Relaxed point defects in Ca3MoO6 (R-3)

Each is one defect in a periodic cell, named by the atoms that it adds and removes. Nearby atoms may have rearranged, and its site needn't be the most stable one. Unless it was free, the lattice is the bulk crystal's, which may come from another functional.

One interstitial Mo atom (Ca24Mo9O48, charge +2, atomic moments summing to 1.8 μB), loosely relaxed in r2SCAN:
81
Lattice="0 0 -10.9386 -9.3468 5.3964 -3.6462 9.3468 5.3964 -3.6462" pbc="T T T"
Mo -0.004 10.781 -18.069
O 0.554 9.429 -16.597
Ca -1.706 8.641 -16.097
O 3.169 8.253 -15.383
Mo -0.009 10.781 -15.099
O -1.024 9.431 -13.952
O 0.565 3.908 -13.493
O -1.512 5.606 -13.495
O 0.953 6.597 -13.536
Ca -3.731 5.932 -13.27
Ca 2.361 8.398 -13.254
Ca 5.53 5.869 -13.134
O 7.886 5.577 -12.953
Mo -0.006 10.782 -12.611
Ca -1.46 3.581 -12.381
Ca -6.649 4.987 -12.449
Ca 2.285 5.042 -12.366
Ca -0.845 7.532 -12.374
O -5.543 6.903 -12.184
O 3.686 6.855 -12.113
O -3.097 7.903 -12.107
O -0.596 1.46 -11.767
O -3.684 3.979 -11.775
O 2.966 2.856 -11.711
O 5.561 3.901 -11.737
O 0.647 9.275 -11.723
Mo 4.623 8.098 -11
O -0.986 4.279 -10.274
O -7.673 5.183 -10.304
O 1.599 5.234 -10.181
O -0.603 7.03 -10.154
O 5.235 6.648 -9.887
O -4.118 6.675 -9.847
O 3.1 8.327 -9.843
Ca 6.091 4.529 -9.608
Ca -3.288 4.589 -9.622
Ca 2.317 3.05 -9.491
Ca 0.874 8.649 -9.482
O 0.887 1.149 -9.302
Mo 0.018 5.508 -9.152
Ca -1.012 2.527 -8.81
Ca -6.118 6.286 -8.725
Ca 3.224 6.273 -8.718
Ca -2.388 7.732 -8.737
O -3.223 2.532 -8.534
O -5.314 4.149 -8.463
O 4.09 4.153 -8.467
O 0.595 4.004 -8.094
O -1.622 5.609 -8.13
O 7.711 5.577 -8.072
O 0.989 6.775 -8.064
O -0.981 9.538 -8.129
Mo 4.699 2.72 -7.355
O -0.668 1.545 -6.659
O -3.232 7.793 -6.63
O -5.805 6.746 -6.505
O 3.732 6.77 -6.533
O 3.138 2.917 -6.241
O -3.74 3.883 -6.201
O 5.66 3.927 -6.202
Ca 0.873 3.234 -5.963
Ca -2.348 5.643 -5.978
Ca 7.052 5.693 -5.833
Ca 1.481 7.241 -5.845
Mo 4.759 8.004 -5.505
Ca -2.401 2.342 -5.083
Ca -5.519 4.848 -5.087
Ca 3.82 4.846 -5.073
O -0.598 6.725 -4.893
O -0.955 4.108 -4.818
O 1.55 5.152 -4.82
O -7.79 5.165 -4.488
O -4.061 6.577 -4.485
O 0.973 1.309 -4.43
O 5.373 6.531 -4.416
Mo 0.004 5.343 -3.709
O -5.152 4.09 -2.981
O -2.96 2.384 -2.862
O 3.995 4.158 -2.887
Ca 1.4 1.82 -2.19
Mo 4.55 2.65 -1.861

One interstitial Mo atom (Ca24Mo9O48), loosely relaxed in r2SCAN:
81
Lattice="0 0 -10.9386 -9.3468 5.3964 -3.6462 9.3468 5.3964 -3.6462" pbc="T T T"
O 0.557 9.44 -16.575
Ca -1.67 8.684 -16.096
O 3.17 8.25 -15.386
Mo -9.34 5.396 -14.399
O -1.045 9.356 -13.935
O 0.583 3.921 -13.501
O -1.504 5.616 -13.488
O 0.967 6.606 -13.533
Ca -3.725 5.933 -13.26
Ca 2.359 8.424 -13.248
Ca 5.555 5.878 -13.137
O 7.9 5.598 -12.928
Ca -1.439 3.57 -12.376
Ca -6.674 5.002 -12.435
Ca 2.3 5.049 -12.377
Ca -0.832 7.571 -12.384
O -5.535 6.912 -12.189
O 3.696 6.863 -12.123
O -3.091 7.898 -12.1
O -0.596 1.484 -11.825
O -3.672 3.987 -11.766
O 2.976 2.871 -11.717
O 5.569 3.922 -11.744
O 0.675 9.268 -11.737
Mo 9.345 5.396 -11.401
Mo 4.627 8.108 -10.998
O -0.987 4.28 -10.265
O -7.581 5.202 -10.29
O 1.613 5.237 -10.194
O -0.602 7.024 -10.161
O 5.242 6.65 -9.892
O -4.112 6.685 -9.841
O 3.108 8.323 -9.838
Ca 6.119 4.535 -9.603
Ca -3.273 4.6 -9.608
Ca 2.314 3.045 -9.498
Ca 0.859 8.698 -9.492
O 0.902 1.15 -9.275
Mo 0.024 5.514 -9.156
Ca -0.993 2.499 -8.807
Ca -6.144 6.285 -8.736
Ca 3.227 6.275 -8.73
Ca -2.367 7.761 -8.733
O -3.216 2.541 -8.539
O -5.3 4.166 -8.458
O 4.091 4.157 -8.479
O -0.982 9.536 -8.197
O 0.614 4.011 -8.099
O -1.617 5.622 -8.119
O 7.688 5.579 -8.093
O 1.001 6.782 -8.071
Mo 4.705 2.73 -7.351
O -0.715 1.628 -6.642
O -3.213 7.801 -6.622
O -5.782 6.76 -6.515
O 3.733 6.778 -6.545
O 3.142 2.934 -6.243
O -3.736 3.895 -6.2
O 5.66 3.944 -6.207
Ca 0.868 3.232 -5.953
Ca -2.348 5.659 -5.967
Ca 1.483 7.266 -5.853
Ca 7.107 5.699 -5.842
Mo 4.767 8.016 -5.508
Mo -0.001 0.001 -5.369
Ca -2.372 2.333 -5.097
Ca -5.536 4.86 -5.084
Ca 3.826 4.863 -5.082
O -0.591 6.736 -4.899
O -0.964 4.126 -4.811
O 1.558 5.171 -4.831
O -7.771 5.179 -4.558
O -4.058 6.583 -4.473
O 0.983 1.349 -4.446
O 5.379 6.539 -4.423
Mo 0.01 5.355 -3.707
O -5.15 4.109 -2.975
O -2.964 2.403 -2.869
O 4.005 4.176 -2.898
Ca 1.385 1.794 -2.2
Mo 4.562 2.659 -1.864

One interstitial Mo atom (Ca24Mo9O48, charge +1, atomic moments summing to 2.8 μB), loosely relaxed in r2SCAN:
81
Lattice="0 0 -10.9386 -9.3468 5.3964 -3.6462 9.3468 5.3964 -3.6462" pbc="T T T"
O 0.563 9.376 -16.59
Ca -1.68 8.657 -16.101
O 3.166 8.255 -15.379
Mo 0.006 10.779 -15.104
Mo -9.331 5.387 -14.43
O -1.033 9.411 -13.918
O 0.576 3.916 -13.491
O -1.51 5.6 -13.485
O 0.956 6.598 -13.537
Ca -3.732 5.917 -13.257
Ca 2.355 8.41 -13.249
Ca 5.549 5.869 -13.144
O 7.89 5.573 -12.984
Mo -0.008 10.781 -12.62
Ca -1.45 3.552 -12.38
Ca -6.676 4.993 -12.447
Ca 2.294 5.042 -12.368
Ca -0.843 7.541 -12.375
O -5.538 6.899 -12.182
O 3.692 6.856 -12.116
O -3.096 7.896 -12.103
O -0.604 1.454 -11.899
O -3.68 3.971 -11.765
O 2.977 2.862 -11.708
O 5.568 3.903 -11.739
O 0.649 9.274 -11.712
Mo 4.623 8.098 -11.002
O -0.99 4.283 -10.274
O -7.652 5.188 -10.269
O 1.598 5.228 -10.184
O -0.61 7.024 -10.154
O 5.231 6.646 -9.888
O -4.121 6.676 -9.844
O 3.097 8.331 -9.846
Ca 6.104 4.526 -9.605
Ca -3.279 4.593 -9.614
Ca 2.313 3.044 -9.49
Ca 0.849 8.656 -9.464
O 0.912 1.199 -9.297
Mo 0.012 5.506 -9.151
Ca -0.99 2.504 -8.818
Ca -6.127 6.285 -8.726
Ca 3.214 6.271 -8.724
Ca -2.386 7.754 -8.732
O -3.216 2.534 -8.53
O -5.308 4.153 -8.458
O 4.092 4.154 -8.47
O -1.018 9.541 -8.188
O 0.595 4.015 -8.087
O -1.625 5.62 -8.123
O 7.703 5.574 -8.074
O 0.988 6.769 -8.062
Mo 4.696 2.72 -7.355
O -0.682 1.556 -6.629
O -3.232 7.788 -6.624
O -5.799 6.745 -6.501
O 3.72 6.774 -6.537
O 3.13 2.917 -6.243
O -3.739 3.879 -6.201
O 5.643 3.93 -6.207
Ca 0.863 3.22 -5.96
Ca -2.354 5.645 -5.972
Ca 7.067 5.695 -5.83
Ca 1.469 7.245 -5.842
Mo 4.753 8.007 -5.504
Ca -2.393 2.332 -5.089
Ca -5.514 4.849 -5.08
Ca 3.817 4.851 -5.078
O -0.61 6.716 -4.885
O -0.962 4.105 -4.81
O 1.546 5.147 -4.82
O -7.763 5.184 -4.474
O -4.061 6.577 -4.472
O 0.974 1.312 -4.425
O 5.361 6.536 -4.417
Mo 0.001 5.341 -3.705
O -5.16 4.097 -2.976
O -2.983 2.394 -2.874
O 4.003 4.16 -2.89
Ca 1.388 1.817 -2.187
Mo 4.556 2.65 -1.857

One interstitial Mo atom (Ca24Mo9O48, charge +3, atomic moments summing to 0.9 μB), loosely relaxed in r2SCAN:
81
Lattice="0 0 -10.9386 -9.3468 5.3964 -3.6462 9.3468 5.3964 -3.6462" pbc="T T T"
O 0.551 9.437 -16.53
Ca -1.725 8.619 -16.124
O 3.181 8.253 -15.389
Mo 9.317 5.391 -14.404
O -1.02 9.453 -13.998
O 0.559 3.903 -13.497
O -1.512 5.608 -13.511
O 0.947 6.599 -13.542
Ca -3.728 5.936 -13.282
Ca 2.375 8.383 -13.267
Ca 5.508 5.867 -13.136
O 7.885 5.575 -12.949
Mo 0.023 10.777 -12.568
Ca -6.622 4.98 -12.466
Ca -1.468 3.603 -12.397
Ca 2.275 5.042 -12.362
Ca -0.849 7.503 -12.361
O -5.543 6.906 -12.196
O 3.677 6.853 -12.104
O -3.093 7.91 -12.122
O -3.684 3.98 -11.788
O -0.592 1.451 -11.703
O 2.961 2.853 -11.701
O 5.562 3.898 -11.75
O 0.653 9.271 -11.717
Mo 9.313 5.392 -11.418
Mo 4.622 8.1 -11.008
O -0.977 4.302 -10.299
O -7.688 5.176 -10.326
O 1.598 5.246 -10.176
O -0.6 7.061 -10.139
O -4.117 6.671 -9.867
O 5.24 6.653 -9.889
O 3.1 8.339 -9.841
Ca 6.066 4.525 -9.621
Ca -3.294 4.586 -9.637
Ca 2.313 3.059 -9.484
Ca 0.896 8.628 -9.468
O 0.875 1.15 -9.246
Mo 0.02 5.516 -9.151
Ca -1.027 2.558 -8.836
Ca -2.405 7.713 -8.751
Ca -6.089 6.295 -8.72
Ca 3.227 6.279 -8.715
O -3.229 2.527 -8.544
O -5.318 4.148 -8.472
O 4.089 4.157 -8.468
O 0.584 4.009 -8.099
O -1.627 5.602 -8.145
O 7.729 5.576 -8.09
O 0.987 6.783 -8.052
O -0.981 9.546 -8.053
Mo 4.698 2.718 -7.37
O -0.663 1.528 -6.711
O -3.256 7.787 -6.654
O -5.829 6.732 -6.493
O 3.743 6.764 -6.53
O 3.141 2.913 -6.249
O -3.738 3.883 -6.213
O 5.669 3.921 -6.208
Ca 0.884 3.254 -5.975
Ca -2.347 5.638 -5.991
Ca 7.023 5.685 -5.85
Ca 1.491 7.238 -5.836
Mo 4.767 7.996 -5.506
Ca -2.42 2.36 -5.074
Ca -5.497 4.846 -5.09
Ca 3.825 4.838 -5.073
O -0.597 6.723 -4.903
O -0.948 4.102 -4.832
O 1.555 5.15 -4.82
O -4.054 6.582 -4.496
O 0.983 1.31 -4.429
O -7.79 5.162 -4.361
O 5.389 6.523 -4.415
Mo 0.005 5.344 -3.722
O -5.133 4.073 -2.997
O -2.934 2.368 -2.856
O 3.981 4.15 -2.885
Ca 1.414 1.847 -2.182
Mo 4.541 2.648 -1.862

One interstitial Mo atom (Ca24Mo9O48, charge +6), loosely relaxed in HSE06:
81
Lattice="0 0 -10.9386 -9.3468 5.3964 -3.6462 9.3468 5.3964 -3.6462" pbc="T T T"
Ca -1.753 8.97 -16.533
O 0.515 9.204 -16.445
O -4.098 6.64 -15.377
O 2.393 8.304 -15.011
Mo 0.608 8.493 -14.749
O -0.895 9.253 -13.943
O -1.513 5.624 -13.561
O 0.603 4.098 -13.451
O 7.813 5.755 -13.517
O 0.795 7.004 -13.529
Ca -3.828 5.979 -13.229
Ca 5.496 5.996 -13.234
Ca 2.417 8.489 -12.444
Ca -1.4 3.646 -12.29
Ca -6.893 5.121 -12.345
Ca 2.415 5.106 -12.344
Ca -1.006 7.521 -12.176
O -3.18 7.914 -12.156
O -5.637 6.916 -12.095
O 3.83 6.851 -11.991
O 5.659 3.969 -11.851
O -3.683 3.891 -11.804
O 3.037 2.947 -11.735
O 0.456 9.375 -11.542
Mo -0.076 0.243 -11.035
O -0.969 4.085 -10.175
O -7.972 4.753 -10.184
O 1.551 5.156 -10.239
O -0.619 6.879 -10.115
O 3.114 8.343 -9.954
O -4.038 6.648 -9.944
O 0.922 1.156 -9.786
O 5.32 6.68 -9.768
Ca 6.082 4.476 -9.697
Ca 2.344 3.059 -9.555
Ca -3.198 4.522 -9.599
Ca 0.846 8.565 -9.394
Mo 0.003 5.356 -9.149
Ca 3.234 6.24 -8.835
Ca -2.365 7.674 -8.766
Ca -0.844 2.207 -8.637
Ca -5.85 6.343 -8.612
O -3.079 2.498 -8.367
O 4.102 4.143 -8.449
O -5.078 4.198 -8.346
O 7.729 5.561 -8.169
O 1.059 6.643 -8.168
O 0.648 3.906 -8.082
O -1.541 5.57 -8.06
O -0.93 9.519 -8.115
Mo 4.68 2.732 -7.347
Mo -4.528 2.712 -7.235
O -3.27 7.763 -6.684
O -0.464 1.387 -6.502
O 3.752 6.871 -6.515
O -5.756 6.761 -6.449
O 3.196 2.909 -6.153
O 5.66 3.894 -6.191
Ca 1.536 7.069 -6.144
Ca 0.997 3.243 -5.995
O -3.701 3.882 -6.024
Ca 7.026 5.598 -5.963
Ca -2.429 5.76 -5.954
Mo 0.038 0.088 -5.262
Ca -2.261 2.333 -5.184
Ca -5.576 4.847 -5.038
Ca 3.851 4.859 -5.05
O -0.907 4.238 -4.869
O -0.442 7.024 -4.753
O 1.525 5.243 -4.723
O -7.866 5.134 -4.609
O 5.302 6.662 -4.508
O 1.086 1.255 -4.421
Mo -0.046 5.289 -3.718
O -2.888 2.448 -3.005
O 4.012 4.173 -2.899
O -5.324 4.089 -2.799
Ca 1.538 1.917 -2.231
Mo -4.379 2.643 -2.065
Mo 4.595 2.69 -1.836
O -0.574 1.472 -1.288

One interstitial Mo atom (Ca24Mo9O48, charge +5, atomic moments summing to 0.9 μB), loosely relaxed in HSE06:
81
Lattice="0 0 -10.9386 -9.3468 5.3964 -3.6462 9.3468 5.3964 -3.6462" pbc="T T T"
Ca -1.758 8.96 -16.635
O 0.488 9.351 -16.608
O -4.088 6.641 -15.361
O 5.279 6.658 -15.417
O 2.302 8.283 -15.116
Mo 0.49 8.499 -14.844
O -0.925 9.26 -13.98
O -1.514 5.596 -13.526
O 7.789 5.764 -13.505
O 0.788 6.9 -13.541
O 0.617 4.045 -13.432
Ca -3.812 5.965 -13.207
Ca 5.487 6.003 -13.197
Ca 2.409 8.475 -12.712
Ca -1.398 3.598 -12.274
Ca -6.932 5.099 -12.345
Ca 2.406 5.105 -12.329
Ca -0.97 7.515 -12.184
O -5.625 6.91 -12.096
O -3.16 7.907 -12.135
O 3.787 6.874 -11.99
O 5.681 3.954 -11.863
O -3.686 3.875 -11.778
O 3.046 2.943 -11.716
O 0.505 9.362 -11.598
Mo -0.045 0.178 -10.95
O -0.974 4.094 -10.167
O -7.969 4.902 -10.204
O 1.559 5.145 -10.229
O -0.62 6.878 -10.12
O -4.05 6.64 -9.931
O 3.141 8.34 -9.891
O 0.922 1.212 -9.781
O 5.324 6.675 -9.79
Ca 6.116 4.477 -9.694
Ca -3.201 4.521 -9.574
Ca 2.347 3.06 -9.534
Ca 0.857 8.576 -9.432
Mo 0.007 5.362 -9.14
Ca 3.253 6.23 -8.828
Ca -2.364 7.664 -8.778
Ca -0.86 2.214 -8.62
Ca -5.873 6.345 -8.597
O 4.117 4.137 -8.455
O -3.104 2.51 -8.372
O -5.13 4.181 -8.362
O 7.771 5.544 -8.173
O 1.07 6.653 -8.184
O 0.648 3.921 -8.069
O -1.538 5.578 -8.052
O -0.948 9.492 -8.117
Mo 4.682 2.726 -7.345
Mo -4.568 2.727 -7.224
O -3.301 7.734 -6.704
O -0.491 1.455 -6.468
O 3.763 6.859 -6.522
O -5.766 6.746 -6.424
O 3.194 2.915 -6.157
O 5.659 3.891 -6.183
Ca 1.538 7.116 -6.154
Ca 0.979 3.275 -5.968
O -3.695 3.899 -6.046
Ca 7.08 5.576 -5.956
Ca -2.39 5.758 -5.92
Mo 0.109 0.12 -5.28
Ca -2.261 2.338 -5.175
Ca -5.554 4.848 -5.016
Ca 3.851 4.861 -5.038
O -0.896 4.282 -4.834
O -0.473 7.048 -4.805
O 1.53 5.247 -4.718
O -7.847 5.111 -4.587
O 1.102 1.29 -4.385
Mo 0.007 5.302 -3.639
O -2.881 2.424 -2.979
O 4.012 4.174 -2.882
O -5.298 4.083 -2.792
Ca 1.527 1.87 -2.168
Mo -4.378 2.628 -2.051
Mo 4.594 2.682 -1.828
O -0.561 1.416 -1.222

One interstitial Mo atom (Ca24Mo9O48, charge +4, atomic moments summing to 1.8 μB), loosely relaxed in HSE06:
81
Lattice="0 0 -10.9386 -9.3468 5.3964 -3.6462 9.3468 5.3964 -3.6462" pbc="T T T"
O 0.501 9.407 -16.735
Ca -1.727 9.009 -16.467
O -4.084 6.643 -15.369
O 5.25 6.659 -15.415
O 2.394 8.279 -15.203
Mo 0.552 8.468 -14.828
O -0.953 9.393 -13.956
O -1.502 5.581 -13.523
O 7.777 5.763 -13.534
O 0.839 6.826 -13.509
O 0.634 4.01 -13.442
Ca -3.794 5.962 -13.212
Ca 5.493 5.996 -13.212
Ca 2.457 8.455 -12.767
Ca -6.92 5.083 -12.369
Ca -1.389 3.558 -12.272
Ca 2.414 5.087 -12.329
Ca -0.946 7.551 -12.226
O -5.606 6.901 -12.093
O -3.148 7.898 -12.124
O 3.802 6.861 -11.982
O -3.692 3.877 -11.773
O 5.627 3.979 -11.833
O 3.039 2.916 -11.742
O 0.541 9.34 -11.629
Mo 0.001 0.097 -10.905
O -0.978 4.097 -10.174
O -7.92 4.89 -10.232
O 1.572 5.135 -10.235
O -0.622 6.87 -10.144
O -4.052 6.648 -9.906
O 3.167 8.341 -9.885
O 0.945 1.216 -9.784
O 5.341 6.682 -9.786
Ca 6.144 4.483 -9.68
Ca -3.193 4.534 -9.574
Ca 2.36 3.047 -9.544
Ca 0.868 8.58 -9.469
Mo 0.012 5.365 -9.154
Ca 3.261 6.226 -8.835
Ca -2.352 7.68 -8.751
Ca -0.854 2.199 -8.647
Ca -5.933 6.313 -8.65
O 4.125 4.133 -8.456
O -3.101 2.51 -8.389
O -5.122 4.177 -8.368
O 7.767 5.534 -8.151
O 1.077 6.657 -8.208
O -0.925 9.476 -8.167
O 0.648 3.919 -8.084
O -1.523 5.589 -8.05
Mo 4.694 2.725 -7.339
Mo -4.552 2.725 -7.226
O -3.229 7.784 -6.647
O -0.513 1.47 -6.484
O -5.731 6.766 -6.478
O 3.758 6.869 -6.546
O 3.187 2.915 -6.172
O 5.66 3.898 -6.179
Ca 1.522 7.163 -6.175
O -3.669 3.905 -6.064
Ca 0.961 3.255 -5.973
Ca 7.108 5.58 -5.91
Ca -2.356 5.776 -5.903
Mo 0.057 0.058 -5.355
Ca -2.246 2.338 -5.156
Ca 3.834 4.867 -5.058
Ca -5.535 4.864 -5.042
O -0.893 4.277 -4.824
O 1.523 5.239 -4.752
O -0.467 7.048 -4.764
O -7.822 5.116 -4.637
O 1.085 1.235 -4.446
Mo 0.034 5.292 -3.621
O -2.889 2.412 -2.961
O 4.019 4.177 -2.902
O -5.261 4.1 -2.829
Ca 1.513 1.812 -2.206
Mo -4.398 2.631 -2.049
Mo 4.602 2.689 -1.848
O -0.535 1.386 -1.185

One interstitial Mo atom (Ca24Mo9O48, charge +3, atomic moments summing to 0.9 μB), loosely relaxed in HSE06:
81
Lattice="0 0 -10.9386 -9.3468 5.3964 -3.6462 9.3468 5.3964 -3.6462" pbc="T T T"
O 0.549 9.452 -16.549
Ca -1.725 8.617 -16.117
O 3.191 8.261 -15.387
Mo 9.32 5.391 -14.428
O -1.024 9.472 -14.003
O 0.551 3.918 -13.494
O -1.51 5.61 -13.513
O 0.938 6.591 -13.542
Ca -3.729 5.946 -13.287
Ca 2.377 8.38 -13.268
Ca 5.514 5.874 -13.143
O 7.888 5.571 -12.99
Ca -1.473 3.613 -12.39
Ca -6.624 4.987 -12.444
Ca 2.275 5.049 -12.359
Ca -0.855 7.502 -12.349
O -5.534 6.913 -12.181
O 3.688 6.861 -12.087
O -3.105 7.915 -12.105
O 5.563 3.885 -11.751
O -3.688 3.968 -11.788
O -0.572 1.443 -11.69
O 2.98 2.862 -11.715
O 0.629 9.288 -11.733
Mo 9.309 5.389 -11.43
Mo 4.627 8.1 -11.003
O -0.98 4.296 -10.281
O -7.701 5.163 -10.321
O 1.577 5.232 -10.173
O -0.59 7.037 -10.133
O -4.12 6.673 -9.868
O 5.238 6.664 -9.891
O 3.115 8.339 -9.839
Ca 6.059 4.524 -9.625
Ca -3.302 4.581 -9.642
Ca 2.316 3.048 -9.489
Ca 0.905 8.597 -9.494
O 0.865 1.139 -9.267
Mo 0.017 5.5 -9.149
Mo -9.32 5.38 -8.977
Ca -1.032 2.555 -8.826
Ca -6.086 6.291 -8.71
Ca 3.232 6.276 -8.713
Ca -2.41 7.702 -8.744
O -3.238 2.53 -8.53
O -5.314 4.136 -8.454
O 4.092 4.145 -8.452
O 0.572 4.011 -8.099
O -1.613 5.603 -8.144
O 7.76 5.589 -8.108
O 0.985 6.759 -8.068
O -0.967 9.554 -8.039
Mo 4.698 2.715 -7.363
O -0.641 1.521 -6.717
O -3.253 7.786 -6.638
O -5.817 6.75 -6.486
O 3.741 6.79 -6.528
O 3.154 2.91 -6.25
O -3.738 3.879 -6.214
O 5.664 3.908 -6.206
Ca 0.888 3.262 -5.976
Ca -2.337 5.633 -5.996
Ca 6.994 5.692 -5.874
Ca 1.482 7.243 -5.841
Mo 4.755 8.007 -5.504
Ca -2.417 2.364 -5.064
Ca -5.485 4.846 -5.084
Ca 3.82 4.837 -5.072
O -0.596 6.715 -4.889
O -0.938 4.111 -4.814
O 1.543 5.157 -4.803
O -4.064 6.592 -4.495
O 0.979 1.28 -4.445
O 5.367 6.536 -4.431
O -7.807 5.157 -4.344
Mo 0.001 5.349 -3.716
O -5.139 4.08 -2.979
O 4.001 4.138 -2.884
O -2.959 2.371 -2.85
Ca 1.433 1.873 -2.208
Mo 4.553 2.652 -1.86

One interstitial Mo atom (Ca24Mo9O48, charge +2, atomic moments summing to 1.9 μB), loosely relaxed in HSE06:
81
Lattice="0 0 -10.9386 -9.3468 5.3964 -3.6462 9.3468 5.3964 -3.6462" pbc="T T T"
Mo -0.005 10.782 -18.106
O 0.557 9.436 -16.671
Ca -1.696 8.646 -16.073
O 3.177 8.26 -15.382
Mo -0.007 10.783 -15.128
O -1.029 9.45 -13.931
O 0.556 3.922 -13.488
O -1.509 5.61 -13.502
O 0.944 6.589 -13.535
Ca -3.736 5.938 -13.271
Ca 2.356 8.399 -13.248
Ca 5.533 5.875 -13.141
O 7.891 5.574 -13.026
Mo -0.006 10.783 -12.641
Ca -1.467 3.6 -12.374
Ca -6.655 4.992 -12.424
Ca 2.286 5.046 -12.363
Ca -0.852 7.538 -12.369
O -5.542 6.91 -12.169
O 3.692 6.862 -12.092
O -3.111 7.904 -12.09
O -0.584 1.436 -11.763
O -3.689 3.966 -11.774
O 2.99 2.867 -11.719
O 5.564 3.889 -11.736
O 0.624 9.283 -11.726
Mo 4.628 8.097 -10.997
O -0.987 4.273 -10.258
O -7.687 5.168 -10.285
O 1.578 5.22 -10.179
O -0.598 7.009 -10.145
O -4.123 6.675 -9.854
O 5.233 6.66 -9.888
O 3.117 8.33 -9.84
Ca 6.095 4.533 -9.602
Ca -3.293 4.581 -9.624
Ca 2.32 3.045 -9.498
Ca 0.888 8.611 -9.516
O 0.881 1.149 -9.378
Mo 0.016 5.492 -9.148
Ca -1.013 2.52 -8.782
Ca -6.121 6.278 -8.722
Ca 3.227 6.27 -8.716
Ca -2.4 7.715 -8.729
O -3.23 2.531 -8.52
O -5.307 4.137 -8.446
O 4.095 4.144 -8.447
O 0.585 4.009 -8.091
O -1.608 5.61 -8.128
O 7.728 5.591 -8.076
O 0.987 6.75 -8.074
O -0.969 9.559 -8.119
Mo 4.695 2.717 -7.351
O -0.65 1.541 -6.639
O -3.227 7.794 -6.613
O -5.789 6.761 -6.498
O 3.73 6.794 -6.53
O 3.149 2.912 -6.242
O -3.738 3.878 -6.209
O 5.653 3.91 -6.196
Ca 0.876 3.229 -5.956
Ca -2.34 5.643 -5.978
Ca 7.011 5.699 -5.867
Ca 1.475 7.241 -5.851
Mo 4.747 8.012 -5.501
Ca -2.393 2.344 -5.078
Ca -5.499 4.847 -5.081
Ca 3.815 4.844 -5.069
O -0.594 6.721 -4.878
O -0.947 4.12 -4.8
O 1.54 5.154 -4.8
O -7.814 5.165 -4.478
O -4.069 6.588 -4.483
O 0.977 1.287 -4.434
O 5.352 6.545 -4.425
Mo 0.003 5.348 -3.705
O -5.157 4.092 -2.966
O -2.981 2.39 -2.854
O 4.018 4.146 -2.884
Ca 1.427 1.852 -2.223
Mo 4.563 2.655 -1.856

One interstitial Mo atom (Ca24Mo9O48, charge +1, atomic moments summing to 2.8 μB), loosely relaxed in HSE06:
81
Lattice="0 0 -10.9386 -9.3468 5.3964 -3.6462 9.3468 5.3964 -3.6462" pbc="T T T"
O 0.561 9.388 -16.614
Ca -1.67 8.661 -16.107
O 3.178 8.268 -15.379
Mo 0.003 10.783 -15.125
Mo -9.328 5.386 -14.454
O -1.029 9.439 -13.924
O 0.57 3.929 -13.492
O -1.504 5.601 -13.49
O 0.947 6.593 -13.54
Ca -3.731 5.924 -13.26
Ca 2.352 8.41 -13.252
Ca 5.549 5.876 -13.148
O 7.899 5.581 -13.035
Mo -0.011 10.783 -12.64
Ca -1.453 3.556 -12.368
Ca -6.681 4.997 -12.44
Ca 2.292 5.045 -12.365
Ca -0.848 7.547 -12.377
O -5.53 6.901 -12.166
O 3.697 6.865 -12.101
O -3.107 7.899 -12.088
O -0.601 1.446 -11.892
O -3.678 3.959 -11.768
O 3 2.875 -11.716
O 5.578 3.89 -11.746
O 0.626 9.283 -11.719
Mo 4.623 8.099 -10.997
O -0.991 4.271 -10.251
O -7.68 5.174 -10.268
O 1.58 5.214 -10.179
O -0.593 6.997 -10.156
O 5.227 6.657 -9.893
O -4.122 6.679 -9.846
O 3.112 8.33 -9.845
Ca 6.101 4.524 -9.608
Ca -3.284 4.59 -9.621
Ca 2.314 3.033 -9.49
Ca 0.85 8.634 -9.488
O 0.899 1.2 -9.318
Mo 0.013 5.493 -9.149
Ca -0.996 2.506 -8.795
Ca -6.129 6.28 -8.72
Ca 3.22 6.268 -8.716
Ca -2.38 7.752 -8.727
O -3.226 2.536 -8.516
O 4.093 4.139 -8.454
O -5.305 4.14 -8.446
O -0.992 9.546 -8.22
O 0.576 4.02 -8.081
O -1.611 5.623 -8.126
O 7.717 5.587 -8.085
O 0.988 6.749 -8.077
Mo 4.698 2.717 -7.347
O -0.663 1.548 -6.627
O -3.229 7.782 -6.612
O -5.791 6.761 -6.489
O 3.714 6.797 -6.528
O 3.14 2.911 -6.247
O -3.739 3.876 -6.206
O 5.636 3.916 -6.208
Ca 0.867 3.22 -5.953
Ca -2.347 5.642 -5.977
Ca 7.061 5.698 -5.84
Ca 1.462 7.252 -5.846
Mo 4.747 8.013 -5.501
Ca -2.391 2.334 -5.085
Ca -5.503 4.846 -5.073
Ca 3.813 4.849 -5.076
O -0.61 6.71 -4.872
O -0.954 4.114 -4.794
O 1.534 5.154 -4.803
O -4.072 6.583 -4.474
O 0.973 1.29 -4.426
O -7.781 5.167 -4.45
O 5.342 6.548 -4.426
Mo -0.002 5.344 -3.7
O -5.161 4.104 -2.958
O -3.008 2.394 -2.868
O 4.024 4.148 -2.886
Ca 1.394 1.834 -2.197
Mo 4.567 2.652 -1.855
